Relaxed surfaces of V4W5Mo2 (C2/m)

Miller indices refer to the conventional cell with roughly a = 27.8 Å, b = 4.4 Å, c = 2.7 Å, beta = 93.8°. A slab's termination, or an adsorbate's site, needn't be the most stable one. Unless it was free, the lattice is the bulk crystal's, which may come from another functional.

A (010) slab (8 Mo, 16 V and 20 W atoms), relaxed in RPBE:
44
Lattice="2.7365 0 0 1.0852 27.8495 0 0 0 21.3828" pbc="T T F"
W 0 0 7.408
Mo 1.837 2.611 7.429
W 0.999 12.629 7.395
W 2.822 15.221 7.395
Mo 1.985 25.239 7.429
V 0.941 5.096 7.493
W 2.821 7.618 7.461
V 1.959 10.104 7.487
V 1.863 17.746 7.487
W 1.001 20.231 7.461
V 2.881 22.754 7.493
W 0.923 1.302 9.566
V 2.738 3.834 9.568
W 1.866 6.316 9.595
V 0.971 8.856 9.58
Mo 2.821 11.324 9.579
W 1.911 13.925 9.556
Mo 1.001 16.526 9.579
V 2.85 18.994 9.58
W 1.956 21.533 9.595
V 1.084 24.015 9.568
W 2.898 26.548 9.566
W 0 0 11.826
Mo 1.826 2.601 11.804
V 0.94 5.069 11.803
W 2.781 7.608 11.788
V 1.91 10.09 11.815
W 0.987 12.623 11.817
W 2.834 15.227 11.817
V 1.912 17.759 11.815
W 1.04 20.241 11.788
V 2.882 22.781 11.803
Mo 1.995 25.249 11.804
V 2.689 3.821 13.896
W 1.827 6.307 13.922
V 0.97 8.829 13.89
V 2.852 19.021 13.89
W 1.995 21.543 13.922
V 1.133 24.029 13.896
W 0.912 1.296 13.987
Mo 2.81 11.314 13.954
W 1.911 13.925 13.975
Mo 1.011 16.535 13.954
W 2.91 26.554 13.987

A (010) slab with CO added as an adsorbate (1 C, 24 Mo, 1 O, 48 V and 60 W atoms), relaxed in RPBE with the first 66 atoms held:
134
Lattice="8.2094 0 0 1.0852 27.8495 0 0 0 21.3828" pbc="T T F"
W 0.999 12.629 6.145
W 3.736 12.629 6.145
W 6.472 12.629 6.145
W 2.822 15.221 6.145
W 5.559 15.221 6.145
W 8.295 15.221 6.145
W 0 0 6.158
W 2.736 0 6.158
W 5.473 0 6.158
Mo 1.837 2.611 6.179
Mo 4.573 2.611 6.179
Mo 7.31 2.611 6.179
V 0.941 5.096 6.243
V 3.678 5.096 6.243
V 6.414 5.096 6.243
W 2.821 7.618 6.211
W 5.557 7.618 6.211
W 8.294 7.618 6.211
V 1.959 10.104 6.237
V 4.695 10.104 6.237
V 7.432 10.104 6.237
V 1.863 17.746 6.237
V 4.599 17.746 6.237
V 7.336 17.746 6.237
W 1.001 20.231 6.211
W 3.737 20.231 6.211
W 6.474 20.231 6.211
V 2.881 22.754 6.243
V 5.617 22.754 6.243
V 8.353 22.754 6.243
Mo 1.985 25.239 6.179
Mo 4.721 25.239 6.179
Mo 7.458 25.239 6.179
W 0.923 1.302 8.316
W 3.66 1.302 8.316
W 6.396 1.302 8.316
V 2.738 3.834 8.318
V 5.474 3.834 8.318
V 8.211 3.834 8.318
W 1.866 6.316 8.345
W 4.603 6.316 8.345
W 7.339 6.316 8.345
V 0.971 8.856 8.33
V 3.708 8.856 8.33
V 6.444 8.856 8.33
Mo 2.821 11.324 8.329
Mo 5.558 11.324 8.329
Mo 8.294 11.324 8.329
W 1.911 13.925 8.306
W 4.647 13.925 8.306
W 7.384 13.925 8.306
Mo 1.001 16.526 8.329
Mo 3.737 16.526 8.329
Mo 6.473 16.526 8.329
V 2.85 18.994 8.33
V 5.587 18.994 8.33
V 8.323 18.994 8.33
W 1.956 21.533 8.345
W 4.692 21.533 8.345
W 7.428 21.533 8.345
V 1.084 24.015 8.318
V 3.82 24.015 8.318
V 6.557 24.015 8.318
W 2.898 26.548 8.316
W 5.635 26.548 8.316
W 8.371 26.548 8.316
W 2.777 7.613 10.541
W 5.516 7.612 10.538
W 8.249 7.62 10.535
W 1.042 20.239 10.54
W 3.779 20.24 10.54
W 6.516 20.24 10.54
W 9.282 27.819 10.542
W 2.725 -0.002 10.589
W 5.465 0.008 10.582
Mo 1.825 2.602 10.554
Mo 4.565 2.603 10.558
Mo 7.313 2.59 10.579
V 0.941 5.078 10.57
V 3.688 5.069 10.559
V 6.425 5.063 10.569
V 1.906 10.097 10.567
V 4.641 10.095 10.566
V 7.377 10.098 10.563
W 0.987 12.628 10.569
W 3.723 12.627 10.568
W 6.459 12.627 10.567
W 2.836 15.228 10.568
W 5.572 15.227 10.568
W 8.309 15.227 10.569
V 1.916 17.758 10.568
V 4.652 17.759 10.567
V 7.389 17.759 10.568
V 2.879 22.779 10.552
V 5.613 22.778 10.555
V 8.354 22.778 10.554
Mo 1.997 25.24 10.551
Mo 4.731 25.25 10.552
Mo 7.459 25.24 10.554
V 5.443 3.837 12.649
V 0.961 8.848 12.642
V 3.698 8.839 12.646
V 6.433 8.863 12.639
V 2.86 19.013 12.643
V 5.596 19.014 12.644
V 8.334 19.018 12.648
V 1.125 24.011 12.642
V 3.852 24.014 12.645
V 6.589 24.018 12.643
W 6.367 1.304 12.735
V 2.717 3.83 12.697
W 4.577 6.318 12.667
W 1.823 6.355 12.669
W 7.287 6.371 12.687
Mo 2.805 11.316 12.704
Mo 5.542 11.322 12.707
Mo 8.276 11.33 12.707
W 1.912 13.93 12.728
W 4.648 13.928 12.725
W 7.388 13.931 12.727
Mo 1.018 16.541 12.706
Mo 3.756 16.538 12.707
Mo 6.49 16.541 12.705
W 1.99 21.54 12.676
W 4.726 21.539 12.674
W 7.464 21.542 12.673
W 2.933 26.529 12.75
W 5.653 26.557 12.739
W 8.399 26.568 12.717
W 0.911 1.277 12.803
W 3.666 1.281 12.756
V 8.19 3.896 12.754
C 1.371 2.728 14.052
O 1.48 3.92 14.515

A (010) slab with CO added as an adsorbate (1 C, 24 Mo, 1 O, 48 V and 60 W atoms), relaxed in RPBE with the first 66 atoms held:
134
Lattice="8.2094 0 0 1.0852 27.8495 0 0 0 21.3828" pbc="T T F"
W 0.999 12.629 6.145
W 3.736 12.629 6.145
W 6.472 12.629 6.145
W 2.822 15.221 6.145
W 5.559 15.221 6.145
W 8.295 15.221 6.145
W 0 0 6.158
W 2.736 0 6.158
W 5.473 0 6.158
Mo 1.837 2.611 6.179
Mo 4.573 2.611 6.179
Mo 7.31 2.611 6.179
V 0.941 5.096 6.243
V 3.678 5.096 6.243
V 6.414 5.096 6.243
W 2.821 7.618 6.211
W 5.557 7.618 6.211
W 8.294 7.618 6.211
V 1.959 10.104 6.237
V 4.695 10.104 6.237
V 7.432 10.104 6.237
V 1.863 17.746 6.237
V 4.599 17.746 6.237
V 7.336 17.746 6.237
W 1.001 20.231 6.211
W 3.737 20.231 6.211
W 6.474 20.231 6.211
V 2.881 22.754 6.243
V 5.617 22.754 6.243
V 8.353 22.754 6.243
Mo 1.985 25.239 6.179
Mo 4.721 25.239 6.179
Mo 7.458 25.239 6.179
W 0.923 1.302 8.316
W 3.66 1.302 8.316
W 6.396 1.302 8.316
V 2.738 3.834 8.318
V 5.474 3.834 8.318
V 8.211 3.834 8.318
W 1.866 6.316 8.345
W 4.603 6.316 8.345
W 7.339 6.316 8.345
V 0.971 8.856 8.33
V 3.708 8.856 8.33
V 6.444 8.856 8.33
Mo 2.821 11.324 8.329
Mo 5.558 11.324 8.329
Mo 8.294 11.324 8.329
W 1.911 13.925 8.306
W 4.647 13.925 8.306
W 7.384 13.925 8.306
Mo 1.001 16.526 8.329
Mo 3.737 16.526 8.329
Mo 6.473 16.526 8.329
V 2.85 18.994 8.33
V 5.587 18.994 8.33
V 8.323 18.994 8.33
W 1.956 21.533 8.345
W 4.692 21.533 8.345
W 7.428 21.533 8.345
V 1.084 24.015 8.318
V 3.82 24.015 8.318
V 6.557 24.015 8.318
W 2.898 26.548 8.316
W 5.635 26.548 8.316
W 8.371 26.548 8.316
V 0.916 5.028 10.505
W 2.776 7.614 10.536
W 5.516 7.607 10.546
W 1.042 20.242 10.54
W 3.778 20.243 10.54
W 6.515 20.242 10.539
Mo 1.834 2.589 10.552
Mo 4.569 2.596 10.551
Mo 7.298 2.591 10.554
V 3.668 5.064 10.568
V 6.408 5.069 10.56
W 8.261 7.598 10.564
V 1.905 10.102 10.577
V 4.655 10.094 10.571
V 7.387 10.086 10.578
W 0.98 12.636 10.563
W 3.719 12.629 10.571
W 6.457 12.628 10.568
W 2.834 15.232 10.567
W 5.57 15.229 10.567
W 8.306 15.233 10.566
V 1.914 17.763 10.567
V 4.651 17.762 10.568
V 7.388 17.762 10.566
V 2.882 22.78 10.555
V 5.618 22.782 10.554
V 8.355 22.78 10.555
Mo 1.993 25.247 10.557
Mo 4.73 25.248 10.557
Mo 7.466 25.248 10.556
W 3.82 27.845 10.577
W 6.556 27.845 10.578
W 9.293 27.846 10.577
V 5.45 3.815 12.645
V 8.199 3.841 12.625
V 6.444 8.84 12.636
V 2.858 19.028 12.648
V 5.597 19.027 12.644
V 8.337 19.026 12.647
V 3.862 24.022 12.648
V 6.6 24.021 12.648
W 0.914 1.291 12.737
W 3.648 1.282 12.739
W 6.386 1.289 12.741
V 2.733 3.778 12.671
W 1.807 6.274 12.722
W 4.573 6.279 12.681
W 7.281 6.311 12.685
V 3.7 8.824 12.686
V 0.984 8.901 12.748
Mo 5.553 11.327 12.695
Mo 2.783 11.354 12.693
Mo 8.26 11.372 12.714
W 1.91 13.946 12.727
W 4.649 13.941 12.725
W 7.384 13.954 12.727
Mo 3.76 16.548 12.705
Mo 1.021 16.555 12.706
Mo 6.497 16.55 12.706
W 1.995 21.546 12.676
W 4.732 21.543 12.676
W 7.468 21.545 12.674
V 1.129 24.024 12.653
W 5.641 26.546 12.74
W 2.903 26.552 12.741
W 8.376 26.554 12.738
C 2.363 7.68 13.998
O 2.482 8.866 14.488
